Relaxed surfaces of Zr2PbN (P63/mmc)

Miller indices refer to the conventional cell with roughly a = 3.4 Å, c = 14.8 Å. A slab's termination, or an adsorbate's site, needn't be the most stable one. Unless it was free, the lattice is the bulk crystal's, which may come from another functional.

A (10-10) slab (6 N, 6 Pb and 12 Zr atoms), relaxed in r2SCAN with the first 8 atoms held:
24
Lattice="3.3443 0 0 0 14.7854 0 0 0 24.6542" pbc="T T F"
Zr 1.672 1.224 11.362
Zr 1.672 6.169 11.362
Pb 1.672 11.089 11.362
N 0 0 12.327
N 0 7.393 12.327
Pb 1.672 3.696 13.293
Zr 1.672 8.617 13.293
Zr 1.672 13.561 13.293
Pb 1.672 3.696 7.415
Zr 0 1.196 8.652
Zr 0 6.197 8.652
N 1.672 7.465 9.396
N 1.672 14.713 9.396
Pb 0 3.696 10.313
Zr 0 8.581 10.43
Zr 0 13.597 10.43
Zr 0 1.189 14.224
Zr 0 6.204 14.224
Pb 0 11.089 14.341
N 1.672 0.072 15.258
N 1.672 7.32 15.258
Zr 0 8.588 16.002
Zr 0 13.59 16.002
Pb 1.672 11.089 17.24

A (10-10) slab (6 N, 6 Pb and 12 Zr atoms), relaxed in r2SCAN with the first 13 atoms held:
24
Lattice="3.3443 0 0 0 14.7854 0 0 0 24.6542" pbc="T T F"
Pb 1.672 3.696 6.165
Zr 0 1.196 7.402
Zr 0 6.197 7.402
N 1.672 7.465 8.146
N 1.672 14.713 8.146
Pb 0 3.696 9.063
Zr 0 8.581 9.18
Zr 0 13.597 9.18
Zr 1.672 1.224 10.112
Zr 1.672 6.169 10.112
Pb 1.672 11.089 10.112
N 0 0 11.077
N 0 7.393 11.077
Zr 1.672 8.654 12.034
Zr 1.672 13.524 12.034
Pb 1.672 3.696 12.418
Zr 0 1.137 13.001
Zr 0 6.255 13.001
Pb 0 11.089 13.094
N 1.672 0.009 14.026
N 1.672 7.384 14.026
Zr 0 8.63 14.771
Zr 0 13.548 14.771
Pb 1.672 11.089 16.024

A (10-10) slab with CO added as an adsorbate (1 C, 12 N, 1 O, 12 Pb and 24 Zr atoms), relaxed in r2SCAN with the first 26 atoms held:
50
Lattice="6.6886 0 0 0 14.7854 0 0 0 24.6542" pbc="T T F"
Pb 1.672 3.696 6.165
Pb 5.016 3.696 6.165
Zr 0 1.196 7.402
Zr 3.344 1.196 7.402
Zr 0 6.197 7.402
Zr 3.344 6.197 7.402
N 1.672 7.465 8.146
N 5.016 7.465 8.146
N 1.672 14.713 8.146
N 5.016 14.713 8.146
Pb 0 3.696 9.063
Pb 3.344 3.696 9.063
Zr 0 8.581 9.18
Zr 3.344 8.581 9.18
Zr 0 13.597 9.18
Zr 3.344 13.597 9.18
Zr 1.672 1.224 10.112
Zr 5.016 1.224 10.112
Zr 1.672 6.169 10.112
Zr 5.016 6.169 10.112
Pb 1.672 11.089 10.112
Pb 5.016 11.089 10.112
N 0 0 11.077
N 3.344 0 11.077
N 0 7.393 11.077
N 3.344 7.393 11.077
Zr 1.67 8.626 12.033
Zr 1.676 13.502 12.034
Zr 5.02 13.501 12.039
Zr 5.024 8.641 12.051
Pb 1.675 3.693 12.402
Pb 5.012 3.692 12.377
Zr 3.342 1.15 12.98
Zr 6.683 1.152 12.977
Zr 0.002 6.234 12.98
Zr 3.341 6.248 12.991
Pb 0.035 11.036 13.137
Pb 3.376 11.026 13.146
N 5.025 7.286 13.886
N 1.661 0.026 13.999
N 5.007 0.017 14.003
N 1.665 7.403 13.972
Zr 3.326 13.561 14.733
Zr 6.684 13.572 14.744
Zr 3.447 8.587 14.942
Zr 6.587 8.552 14.923
Pb 1.592 11.081 16.052
Pb 4.973 11.186 16.132
C 4.874 8.051 16.462
O 5.947 7.66 16.9

A (10-10) slab with CO added as an adsorbate (1 C, 12 N, 1 O, 12 Pb and 24 Zr atoms), relaxed in r2SCAN with the first 26 atoms held:
50
Lattice="6.6886 0 0 0 14.7854 0 0 0 24.6542" pbc="T T F"
Pb 1.672 3.696 6.165
Pb 5.016 3.696 6.165
Zr 0 1.196 7.402
Zr 3.344 1.196 7.402
Zr 0 6.197 7.402
Zr 3.344 6.197 7.402
N 1.672 7.465 8.146
N 5.016 7.465 8.146
N 1.672 14.713 8.146
N 5.016 14.713 8.146
Pb 0 3.696 9.063
Pb 3.344 3.696 9.063
Zr 0 8.581 9.18
Zr 3.344 8.581 9.18
Zr 0 13.597 9.18
Zr 3.344 13.597 9.18
Zr 1.672 1.224 10.112
Zr 5.016 1.224 10.112
Zr 1.672 6.169 10.112
Zr 5.016 6.169 10.112
Pb 1.672 11.089 10.112
Pb 5.016 11.089 10.112
N 0 0 11.077
N 3.344 0 11.077
N 0 7.393 11.077
N 3.344 7.393 11.077
Zr 1.656 8.641 12.031
Zr 5.032 8.641 12.031
Zr 1.676 13.518 12.032
Zr 5.013 13.518 12.032
Pb 1.663 3.678 12.377
Pb 5.026 3.678 12.377
Zr 3.344 6.222 12.945
Zr 0 1.138 12.991
Zr 3.344 1.141 13
Zr 0 6.231 13.145
Pb 0 11.06 13.125
Pb 3.344 11.068 13.055
N 1.795 7.409 13.939
N 4.893 7.409 13.939
N 1.675 0.007 14.016
N 5.014 0.007 14.016
Zr 3.344 13.534 14.748
Zr 3.344 8.631 14.782
Zr 0 13.559 14.773
Zr 0 8.516 14.903
O 0 5.286 15.446
C 0 6.461 15.611
Pb 1.642 11.094 16.037
Pb 5.047 11.094 16.037
